Relaxed structures: Im-3m Li(110) on I4/mcm W5Si3(101)

12 cells of Li(110) on 2 of W5Si3(101), with [1-10] along [010]; the film is strained by +3.5% and −2.3% in the plane and −1.6% along its normal. The learned potential PET-MAD placed the film on the substrate, for up to three pairs of terminations. DFT then relaxed up to 6 Å on each side of the interface, with the rest of the substrate held and the rest of the film rigid, and the same atoms of each slab alone.

The interface (Li60Si36W60), relaxed in r2SCAN+rVV10:
156
Lattice="-6.3779 7.169 0 -8.0583 -7.169 0 0 0 36" pbc="T T F"
W -8.419 -3.939 6.576
W -7.579 3.23 6.576
Si -10.803 -3.058 6.747
Si -3.584 -3.058 6.747
Si -11.409 0.553 6.77
Si -4.191 0.553 6.77
W -7.561 -6.396 6.915
W -6.721 0.773 6.915
Si -6.967 -1.905 7.096
W -9.327 -0.98 7.074
W -2.109 -0.98 7.074
Si -6.127 5.264 7.096
W -5.828 -4.195 7.346
W -4.988 2.974 7.346
W -9.378 1.725 7.767
W -2.16 1.725 7.767
W -12.032 -1.409 8.348
W -4.814 -1.409 8.348
Si -7.929 -4.873 8.947
Si -7.089 2.296 8.947
W -9.177 -2.708 9.034
W -8.337 4.461 9.034
W -7.461 -0.238 9.1
W -6.621 6.931 9.1
Si -4.261 -3.777 9.207
Si -3.42 3.392 9.207
W -12.031 1.169 9.343
W -4.813 1.169 9.343
Si -10.048 -0.352 9.548
Si -2.829 -0.352 9.548
W -6.604 -2.997 9.959
W -5.763 4.172 9.959
W -9.168 1.801 10.586
W -1.95 1.801 10.586
Si -12.948 -0.838 10.959
Si -5.73 -0.838 10.959
W -10.963 -2.355 11.239
W -3.745 -2.355 11.239
W -8.291 -0.969 11.341
W -7.451 6.2 11.341
Si -5.113 -4.542 11.374
Si -4.273 2.627 11.374
W -7.445 -5.653 11.47
W -6.605 1.516 11.47
Si -8.727 -3.497 11.714
Si -7.886 3.673 11.714
W -10.972 0.211 12.118
W -3.754 0.211 12.118
W -6.481 -2.895 12.78
W -5.641 4.274 12.78
Si -8.727 0.812 13.184
Si -1.508 0.812 13.184
W -9.992 2.991 13.438
W -2.777 2.988 13.431
Si -12.329 1.867 13.545
W -9.147 -1.716 13.567
W -1.937 -1.722 13.578
W -13.687 -0.318 13.643
W -6.472 -0.318 13.646
Si -5.115 1.867 13.551
Si -11.715 -1.833 13.947
Si -4.498 -1.836 13.949
W -8.285 -4.468 14.282
W -7.446 2.693 14.303
W -3.606 0.333 14.948
W -10.818 0.337 14.959
Si -7.438 -2.324 15.431
Si -6.605 4.84 15.416
W -5.434 -3.826 15.581
W -4.599 3.345 15.586
Si -6.815 -6.03 15.723
Si -5.961 1.127 15.741
W -10 -2.462 15.795
W -2.788 -2.412 15.846
W -8.273 0.066 15.808
W -1.057 0.069 15.794
Si -9.553 2.223 16.05
Si -2.359 2.198 16.06
W -12.635 -1.242 16.477
W -5.384 -1.242 16.495
W -8.155 -4.359 17.137
W -7.291 2.786 17.155
Si -10.402 -0.726 17.619
W -11.622 1.456 17.648
W -4.401 1.476 17.683
W -8.119 -1.678 17.942
Si -3.275 -0.784 17.894
W -7.317 5.515 17.906
W -10.778 -3.294 18.033
Si -13.944 0.436 18.031
Si -6.687 0.403 18.084
W -9.934 3.813 18.079
Si -6.092 -3.269 18.158
Si -5.261 3.953 18.206
W -9.046 1.252 18.452
W -1.873 1.278 18.455
Li -12.498 -1.095 19.37
Li -5.435 -1.333 19.49
Li -6.988 -5.144 19.837
Li -6.064 1.897 19.914
Li -7.76 3.576 19.886
Li -8.89 -3.559 19.982
Li -10.046 -1.121 20.051
Li -2.854 -1.699 20.263
Li -10.741 2.444 20.281
Li -3.734 3.248 20.322
Li -0.564 -0.232 20.439
Li -3.701 0.672 20.463
Li -7.699 -0.142 20.75
Li -1.723 1.766 22.123
Li -5.541 4.981 22.062
Li -7.409 -2.858 22.345
Li -10.315 0.525 22.363
Li -7.949 2.512 22.413
Li -4.426 -3.357 22.567
Li -10.566 -2.49 22.563
Li -5.126 -0.553 22.571
Li -13.224 1.013 22.573
Li -1.976 -1.236 22.771
Li -4.923 2.242 22.757
Li -5.862 -4.85 24.934
Li -8.8 -4.252 24.934
Li -3.176 -2.46 24.934
Li -6.114 -1.862 24.934
Li -9.051 -1.265 24.934
Li -11.989 -0.668 24.934
Li -0.49 -0.07 24.934
Li -3.427 0.527 24.934
Li -6.365 1.125 24.934
Li -9.303 1.722 24.934
Li -3.679 3.514 24.934
Li -6.616 4.112 24.934
Li -7.2 -6.048 27.32
Li -4.514 -3.658 27.32
Li -7.451 -3.061 27.32
Li -10.389 -2.463 27.32
Li -1.827 -1.268 27.32
Li -4.765 -0.671 27.32
Li -7.702 -0.073 27.32
Li -10.64 0.524 27.32
Li -2.079 1.719 27.32
Li -5.016 2.316 27.32
Li -7.954 2.914 27.32
Li -5.268 5.303 27.32
Li -5.864 -4.846 29.653
Li -8.801 -4.249 29.653
Li -3.178 -2.457 29.653
Li -6.115 -1.859 29.653
Li -9.053 -1.262 29.653
Li -11.99 -0.664 29.653
Li -0.491 -0.067 29.653
Li -3.429 0.531 29.653
Li -6.366 1.128 29.653
Li -9.304 1.725 29.653
Li -3.68 3.518 29.653
Li -6.618 4.115 29.653

The strained slab of Im-3m Li(110) alone (Li60), relaxed in r2SCAN+rVV10:
60
Lattice="-6.3779 7.169 0 -8.0583 -7.169 0 0 0 23.04" pbc="T T F"
Li -5.85 -4.874 6.805
Li -8.788 -4.277 6.805
Li -3.164 -2.485 6.805
Li -6.102 -1.887 6.805
Li -9.04 -1.29 6.805
Li -11.977 -0.692 6.805
Li -0.478 -0.095 6.805
Li -3.416 0.503 6.805
Li -6.353 1.1 6.805
Li -9.291 1.697 6.805
Li -3.667 3.49 6.805
Li -6.605 4.087 6.805
Li -7.187 -6.075 9.136
Li -4.501 -3.685 9.136
Li -7.439 -3.088 9.136
Li -10.376 -2.49 9.136
Li -1.815 -1.296 9.136
Li -4.753 -0.698 9.136
Li -7.69 -0.101 9.136
Li -10.628 0.497 9.136
Li -2.067 1.692 9.136
Li -5.004 2.289 9.136
Li -7.942 2.886 9.136
Li -5.256 5.276 9.136
Li -5.848 -4.879 11.517
Li -8.786 -4.282 11.517
Li -3.162 -2.489 11.517
Li -6.1 -1.892 11.517
Li -9.037 -1.294 11.517
Li -11.975 -0.697 11.517
Li -0.476 -0.1 11.517
Li -3.414 0.498 11.517
Li -6.351 1.095 11.517
Li -9.289 1.693 11.517
Li -3.665 3.485 11.517
Li -6.603 4.082 11.517
Li -7.186 -6.077 13.903
Li -4.5 -3.687 13.903
Li -7.437 -3.09 13.903
Li -10.375 -2.492 13.903
Li -1.814 -1.298 13.903
Li -4.751 -0.7 13.903
Li -7.689 -0.103 13.903
Li -10.626 0.495 13.903
Li -2.065 1.689 13.903
Li -5.003 2.287 13.903
Li -7.94 2.884 13.903
Li -5.254 5.274 13.903
Li -5.85 -4.875 16.235
Li -8.787 -4.278 16.235
Li -3.164 -2.486 16.235
Li -6.101 -1.888 16.235
Li -9.039 -1.291 16.235
Li -11.976 -0.694 16.235
Li -0.478 -0.096 16.235
Li -3.415 0.501 16.235
Li -6.353 1.099 16.235
Li -9.29 1.696 16.235
Li -3.666 3.488 16.235
Li -6.604 4.086 16.235

The interface (Li60Si36W60), relaxed in r2SCAN+rVV10:
156
Lattice="-6.3779 7.169 0 -8.0583 -7.169 0 0 0 38.4" pbc="T T F"
W -12.196 -1.437 7.579
W -4.978 -1.437 7.579
W -8.341 -4.058 8.098
Si -11.297 0.839 8.053
Si -4.079 0.839 8.053
W -7.501 3.111 8.098
Si -10.695 -3.228 8.351
Si -9.855 3.942 8.351
W -7.406 -6.56 8.492
W -6.566 0.61 8.492
W -9.525 -0.954 8.608
W -2.307 -0.954 8.608
Si -7.187 -1.914 8.772
Si -6.347 5.255 8.772
W -5.855 -4.089 8.879
W -5.015 3.08 8.879
W -9.319 1.664 9.396
W -2.1 1.664 9.396
W -12.075 -1.409 10.043
W -4.857 -1.409 10.043
Si -7.906 -4.857 10.481
Si -7.065 2.312 10.481
W -9.2 -2.684 10.618
W -8.36 4.485 10.618
W -7.449 -0.222 10.721
W -6.609 6.947 10.721
Si -10.651 3.366 10.787
Si -3.433 3.366 10.787
W -12.04 1.173 10.931
W -4.822 1.173 10.931
Si -10.044 -0.34 11.145
Si -2.826 -0.34 11.145
W -6.613 -3.002 11.563
W -5.773 4.167 11.563
W -9.17 1.805 12.208
W -1.952 1.805 12.208
Si -12.975 -0.846 12.618
Si -5.757 -0.846 12.618
W -10.972 -2.369 12.841
W -3.754 -2.369 12.841
Si -5.118 -4.553 12.957
W -8.307 -0.968 12.957
W -1.088 -0.968 12.957
Si -4.277 2.616 12.957
W -7.445 -5.653 13.073
W -6.605 1.516 13.073
Si -8.727 -3.497 13.317
Si -7.886 3.673 13.317
W -10.972 0.211 13.721
W -3.754 0.211 13.721
W -6.481 -2.895 14.383
W -5.641 4.274 14.383
Si -8.732 0.812 14.787
Si -1.506 0.818 14.789
Si -12.332 1.865 15.147
Si -5.108 1.864 15.136
W -10.006 2.987 15.063
W -2.778 2.984 15.059
W -9.168 -1.722 15.18
W -1.95 -1.714 15.17
W -13.697 -0.327 15.262
W -6.48 -0.333 15.253
Si -11.719 -1.819 15.54
Si -4.504 -1.814 15.535
W -8.278 -4.465 15.908
W -7.44 2.703 15.879
W -10.807 0.349 16.59
W -3.571 0.36 16.593
Si -7.465 -2.327 17.017
Si -6.622 4.849 17.005
W -5.462 -3.819 17.186
W -4.607 3.348 17.174
Si -6.823 -6.053 17.334
Si -5.974 1.101 17.293
W -10.049 -2.458 17.429
W -2.829 -2.442 17.405
W -8.283 0.071 17.42
W -1.064 0.074 17.438
Si -9.589 2.203 17.783
Si -2.363 2.2 17.854
W -12.652 -1.255 18.071
W -5.422 -1.255 18.067
W -7.294 2.798 18.621
W -8.128 -4.362 18.714
Si -10.437 -0.62 19.221
Si -3.186 -0.588 19.22
W -11.726 1.579 19.236
W -4.536 1.58 19.203
W -8.153 -1.696 19.485
W -7.335 5.402 19.506
Si -7.68 -6.756 19.648
Si -6.819 0.477 19.63
W -9.97 3.882 19.619
W -10.867 -3.274 19.669
Si -5.313 3.969 19.802
Si -6.123 -3.171 19.853
Li -9.097 1.23 20.219
Li -1.881 1.264 20.444
Li -12.569 -1.126 20.917
Li -5.2 -0.984 20.853
Li -7.52 3.151 21.419
Li -6.998 -5.23 21.471
Li -8.692 -3.325 21.627
Li -2.769 -1.444 21.667
Li -10.095 -0.904 21.692
Li -4.165 2.412 21.837
Li -10.845 2.803 21.906
Li -7.461 -0.245 22.014
Li -0.379 -0.338 22.326
Li -11.23 -2.977 23.612
Li -5.555 -1.823 23.671
Li -6.174 4.42 23.727
Li -12.06 -0.106 23.837
Li -8.954 -4.992 23.914
Li -3.328 0.394 23.921
Li -9.257 1.333 23.923
Li -6.225 1.343 24.033
Li -9.161 4.273 23.984
Li -8.56 -1.735 24.146
Li -6.13 -4.507 24.215
Li -7.075 -6.102 26.374
Li -4.389 -3.713 26.374
Li -7.326 -3.115 26.374
Li -10.264 -2.518 26.374
Li -1.702 -1.323 26.374
Li -4.64 -0.726 26.374
Li -7.578 -0.128 26.374
Li -10.515 0.469 26.374
Li -1.954 1.664 26.374
Li -4.891 2.262 26.374
Li -7.829 2.859 26.374
Li -5.143 5.249 26.374
Li -5.726 -4.911 28.76
Li -8.664 -4.313 28.76
Li -3.04 -2.521 28.76
Li -5.978 -1.923 28.76
Li -8.915 -1.326 28.76
Li -11.853 -0.729 28.76
Li -0.354 -0.131 28.76
Li -3.291 0.466 28.76
Li -6.229 1.064 28.76
Li -9.167 1.661 28.76
Li -3.543 3.453 28.76
Li -6.481 4.051 28.76
Li -7.076 -6.099 31.093
Li -4.39 -3.709 31.093
Li -7.328 -3.112 31.093
Li -10.265 -2.514 31.093
Li -1.704 -1.319 31.093
Li -4.641 -0.722 31.093
Li -7.579 -0.125 31.093
Li -10.517 0.473 31.093
Li -1.955 1.668 31.093
Li -4.893 2.265 31.093
Li -7.83 2.862 31.093
Li -5.144 5.252 31.093

The interface (Li60Si36W60), relaxed in r2SCAN+rVV10:
156
Lattice="-6.3779 7.169 0 -8.0583 -7.169 0 0 0 36" pbc="T T F"
Si -11.358 0.499 6.556
Si -4.14 0.499 6.556
Si -10.638 -3.115 6.746
Si -9.798 4.054 6.746
W -7.47 -6.614 6.866
W -6.63 0.555 6.866
W -9.298 -0.918 6.968
W -2.08 -0.918 6.968
Si -7.069 -2.124 7.137
Si -6.229 5.045 7.137
W -5.75 -4.333 7.198
W -4.91 2.836 7.198
W -9.392 1.658 7.701
W -2.174 1.658 7.701
W -12.055 -1.418 8.184
W -4.837 -1.419 8.184
Si -7.926 -4.871 8.634
Si -7.086 2.299 8.634
W -9.175 -2.702 8.952
W -7.416 -0.255 9.021
W -8.334 4.467 8.952
W -6.576 6.914 9.021
Si -4.254 -3.769 9.056
Si -3.414 3.4 9.056
W -12.006 1.165 9.205
W -4.788 1.165 9.205
Si -10.058 -0.366 9.403
Si -2.84 -0.366 9.403
W -6.613 -3.022 9.788
W -5.773 4.147 9.788
W -9.174 1.792 10.442
W -1.956 1.792 10.442
Si -12.953 -0.863 10.862
Si -5.735 -0.864 10.862
W -10.969 -2.364 11.105
W -3.751 -2.364 11.105
Si -5.115 -4.547 11.233
W -8.303 -0.962 11.224
W -1.085 -0.962 11.224
Si -4.275 2.623 11.233
W -7.445 -5.655 11.309
W -6.605 1.514 11.309
Si -8.727 -3.497 11.58
Si -7.886 3.673 11.58
W -10.972 0.211 11.984
W -3.754 0.211 11.984
W -6.481 -2.895 12.646
W -5.641 4.274 12.646
Si -8.727 0.812 13.05
Si -1.508 0.812 13.05
W -10.008 2.969 13.294
W -2.79 2.969 13.294
Si -5.958 -5.3 13.41
W -9.147 -1.716 13.41
W -1.929 -1.716 13.41
Si -5.118 1.869 13.41
W -13.695 -0.308 13.514
W -6.472 -0.312 13.52
Si -11.697 -1.833 13.764
Si -4.479 -1.841 13.783
W -8.286 -4.475 14.142
W -7.452 2.692 14.174
W -10.825 0.327 14.83
W -3.616 0.326 14.819
Si -7.427 -2.334 15.256
Si -6.616 4.822 15.275
W -5.419 -3.839 15.461
W -4.588 3.336 15.462
Si -6.803 -6.032 15.594
W -9.999 -2.488 15.639
Si -5.957 1.142 15.619
W -2.791 -2.438 15.687
W -8.251 0.037 15.688
W -1.042 0.025 15.683
Si -9.543 2.199 15.921
Si -2.349 2.174 15.922
W -12.628 -1.282 16.282
W -5.374 -1.261 16.321
W -8.153 -4.337 16.971
W -7.297 2.845 17.034
Si -10.325 -0.797 17.494
W -11.641 1.361 17.569
W -4.394 1.397 17.585
Si -3.143 -0.805 17.727
W -7.976 -1.737 17.801
Si -7.663 -6.669 17.902
W -10.822 -3.269 17.897
Si -6.791 0.498 17.942
W -10.066 3.862 17.888
W -7.158 5.433 17.851
Si -6.175 -3.509 18.247
Si -5.253 3.749 18.21
W -9.161 1.233 18.3
W -1.916 1.322 18.325
W -5.389 -1.291 18.94
W -12.503 -1.155 18.874
Li -8.661 -3.744 19.773
Li -8.187 3.177 19.848
Li -6.744 -5.6 19.934
Li -9.966 -1.362 19.897
Li -6.025 1.711 19.985
Li -2.757 -1.665 20.093
Li -10.974 2.953 20.136
Li -7.721 -0.28 20.243
Li -0.55 -0.115 20.302
Li -3.636 0.755 20.346
Li -3.575 3.443 20.337
Li -6.154 4.594 20.631
Li -6.726 -2.557 21.51
Li -10.185 0.877 21.62
Li -9.72 -5.246 22.096
Li -12.497 -1.149 22.08
Li -4.741 -0.431 22.295
Li -4.018 -3.174 22.528
Li -6.808 -5.441 22.648
Li -9.69 -2.253 22.559
Li -7.619 3.187 22.603
Li -1.537 -1.003 22.676
Li -7.412 0.401 22.689
Li -4.755 2.688 22.717
Li -8.151 -6.87 24.901
Li -5.464 -4.48 24.901
Li -8.402 -3.883 24.901
Li -11.339 -3.285 24.901
Li -2.778 -2.09 24.901
Li -5.716 -1.493 24.901
Li -8.653 -0.896 24.901
Li -11.591 -0.298 24.901
Li -3.03 0.897 24.901
Li -5.967 1.494 24.901
Li -8.905 2.091 24.901
Li -6.219 4.481 24.901
Li -6.802 -5.678 27.287
Li -9.74 -5.081 27.287
Li -4.116 -3.288 27.287
Li -7.053 -2.691 27.287
Li -9.991 -2.094 27.287
Li -12.928 -1.496 27.287
Li -1.43 -0.899 27.287
Li -4.367 -0.301 27.287
Li -7.305 0.296 27.287
Li -10.242 0.894 27.287
Li -4.619 2.686 27.287
Li -7.556 3.283 27.287
Li -8.152 -6.866 29.62
Li -5.466 -4.477 29.62
Li -8.403 -3.879 29.62
Li -11.341 -3.282 29.62
Li -2.78 -2.087 29.62
Li -5.717 -1.49 29.62
Li -8.655 -0.892 29.62
Li -11.592 -0.295 29.62
Li -3.031 0.9 29.62
Li -5.969 1.498 29.62
Li -8.906 2.095 29.62
Li -6.22 4.485 29.62
